Relaxed structures from a DFT study of interstitial He at the stacking fault (4,1) on (0001) in SiC (P63mc); 4H polytype

They can include metastable forms, forms that only their symmetry keeps from distorting, and reference structures, such as a clean host or a free molecule. Many lattices were held, and may come from another functional. Learned potentials proposed many of the starting structures, and made any amorphous part.

A periodic cell with the fault and a point defect at one site (108 C, 1 He and 108 Si atoms), relaxed in r2SCAN:
217
Lattice="9.2277 -5.3276 0 0 10.6552 0 0 0 22.6585" pbc="T T T"
Si 3.081 -0.004 -0.002
Si 6.151 0 -0.001
Si 1.538 2.669 -0.002
Si 7.691 2.663 -0.002
Si -0.001 5.326 -0.002
Si 3.076 5.326 -0.002
Si 6.152 5.327 -0.002
Si 9.222 5.324 -0.002
Si 4.613 7.991 -0.002
C 7.665 -2.651 1.884
C 3.087 -0.007 1.884
C 6.15 0.003 1.893
C 9.224 -0.004 1.893
C 1.538 2.676 1.884
C 4.637 2.677 1.884
C 7.694 2.662 1.892
C 3.078 5.324 1.893
C 6.153 5.331 1.893
C 9.216 5.32 1.884
C 1.537 7.963 1.885
C 4.609 7.989 1.893
Si 9.181 -3.526 2.499
Si 4.614 -0.889 2.517
Si 7.684 -0.881 2.519
Si 3.122 1.802 2.499
Si 6.161 1.776 2.519
Si 9.223 1.767 2.519
Si 1.538 4.44 2.517
Si 4.619 4.447 2.519
Si 7.688 4.438 2.518
Si 3.079 7.094 2.52
Si 6.142 7.104 2.519
Si 1.537 9.713 2.499
He 1.536 0.888 3.155
C 6.148 -3.55 4.407
C 9.214 -3.545 4.417
C 4.612 -0.887 4.408
C 7.686 -0.886 4.406
C 3.088 1.783 4.417
C 6.155 1.777 4.406
C 1.537 4.438 4.407
C 4.616 4.442 4.406
C 7.69 4.44 4.408
C -0.001 7.099 4.407
C 3.076 7.099 4.407
C 1.538 9.752 4.417
Si 7.686 -4.437 5.041
Si 6.149 -1.774 5.038
Si 9.223 -1.775 5.041
Si 4.617 0.891 5.041
Si 7.689 0.888 5.039
Si 3.08 3.553 5.041
Si 6.154 3.553 5.038
Si 1.538 6.212 5.038
Si 4.613 6.215 5.039
Si 0 8.875 5.041
Si 3.075 8.875 5.041
Si 1.538 0.888 5.097
C 7.688 -4.44 6.936
C 3.077 -1.776 6.936
C 6.152 -1.775 6.932
C 4.615 0.888 6.936
C 7.689 0.889 6.933
C 0 3.554 6.936
C 3.076 3.554 6.936
C 6.151 3.552 6.932
C 9.226 3.552 6.936
C 1.538 6.217 6.933
C 4.614 6.216 6.933
C 1.538 0.888 6.961
Si 6.151 -3.551 7.558
Si 9.222 -3.548 7.566
Si 4.615 -0.888 7.559
Si 7.689 -0.887 7.558
Si 3.081 1.78 7.566
Si 6.152 1.777 7.558
Si 1.537 4.441 7.559
Si 4.614 4.441 7.558
Si 7.689 4.44 7.559
Si -0.001 7.103 7.558
Si 3.076 7.103 7.558
Si 1.538 9.761 7.566
C 6.151 -3.55 9.446
C 1.538 -0.889 9.45
C 4.614 -0.887 9.446
C 7.689 -0.886 9.446
C 6.153 1.778 9.446
C 1.538 4.441 9.446
C 4.615 4.441 9.446
C 7.69 4.441 9.446
C 0.001 7.104 9.446
C 3.076 7.104 9.446
C 9.226 -3.55 9.45
C 3.078 1.778 9.45
Si 4.614 -2.663 10.072
Si 7.688 -2.662 10.074
Si 0 0.001 10.073
Si 3.077 0.001 10.073
Si 6.152 0.002 10.072
Si 1.538 2.666 10.073
Si 4.616 2.666 10.074
Si 7.691 2.665 10.072
Si 0 5.329 10.072
Si 3.076 5.328 10.072
Si 6.152 5.329 10.072
Si 1.538 7.991 10.074
C 4.614 -2.662 11.96
C 7.69 -2.662 11.961
C 0.001 0.001 11.96
C 3.077 0.001 11.96
C 6.152 0.002 11.96
C 1.539 2.665 11.96
C 4.616 2.666 11.961
C 7.691 2.665 11.96
C 0.001 5.329 11.96
C 3.077 5.329 11.96
C 6.153 5.329 11.96
C 1.539 7.992 11.961
Si 7.691 -4.438 12.585
Si 3.077 -1.775 12.585
Si 6.152 -1.774 12.585
Si 1.539 0.889 12.585
Si 4.615 0.89 12.585
Si 7.69 0.889 12.585
Si 0.001 3.553 12.585
Si 3.077 3.553 12.585
Si 6.153 3.554 12.585
Si 1.539 6.216 12.585
Si 4.615 6.217 12.585
Si 0.001 8.88 12.585
C 7.691 -4.439 14.472
C 3.077 -1.775 14.472
C 6.153 -1.775 14.472
C 1.539 0.889 14.472
C 4.614 0.889 14.472
C 7.69 0.889 14.472
C 0.001 3.553 14.472
C 3.077 3.553 14.472
C 6.153 3.553 14.472
C 1.539 6.216 14.472
C 4.615 6.217 14.472
C 0.001 8.88 14.472
Si 6.153 -3.551 15.102
Si 1.539 -0.887 15.102
Si 4.615 -0.887 15.102
Si 7.691 -0.887 15.102
Si 0.001 1.777 15.103
Si 3.077 1.777 15.102
Si 6.152 1.777 15.102
Si 1.539 4.441 15.102
Si 4.615 4.441 15.102
Si 7.691 4.441 15.102
Si 0.001 7.104 15.102
Si 3.077 7.104 15.102
C 6.153 -3.552 16.993
C 1.539 -0.888 16.994
C 4.615 -0.888 16.994
C 7.691 -0.888 16.993
C 0.001 1.776 16.995
C 3.077 1.776 16.994
C 6.152 1.776 16.993
C 1.539 4.44 16.994
C 4.615 4.44 16.993
C 7.691 4.44 16.994
C 0.001 7.104 16.993
C 3.077 7.104 16.993
Si 7.691 -4.44 17.623
Si 3.077 -1.776 17.623
Si 6.153 -1.776 17.622
Si 1.539 0.888 17.624
Si 4.615 0.888 17.623
Si 7.691 0.888 17.622
Si 0.001 3.552 17.623
Si 3.077 3.552 17.623
Si 6.152 3.552 17.622
Si 1.539 6.216 17.622
Si 4.615 6.216 17.622
Si 0.001 8.879 17.623
C 7.69 -4.44 19.515
C 3.077 -1.776 19.515
C 6.153 -1.777 19.514
C 1.539 0.887 19.518
C 4.615 0.887 19.515
C 7.691 0.887 19.513
C 0.001 3.551 19.515
C 3.076 3.551 19.515
C 6.152 3.551 19.514
C 1.539 6.216 19.514
C 4.614 6.215 19.513
C 0 8.879 19.515
Si 1.538 -0.889 20.141
Si 4.616 -0.889 20.138
Si 7.69 -0.888 20.138
Si 0 1.775 20.141
Si 3.077 1.776 20.141
Si 6.153 1.775 20.138
Si 1.538 4.441 20.138
Si 4.614 4.44 20.138
Si 7.689 4.438 20.138
Si 0 7.103 20.138
Si 3.077 7.103 20.138
Si 6.151 7.103 20.138
C 9.226 -3.552 22.028
C 4.616 -0.891 22.022
C 7.689 -0.887 22.024
C 3.077 1.776 22.028
C 6.154 1.774 22.024
C 9.227 1.773 22.024
C 1.538 4.442 22.023
C 4.615 4.441 22.024
C 7.687 4.437 22.022
C 3.077 7.101 22.024
C 6.15 7.102 22.024
C 1.538 9.765 22.029
Si 4.619 2.666 22.65
Si 7.684 -2.662 22.65
Si 1.538 7.984 22.65
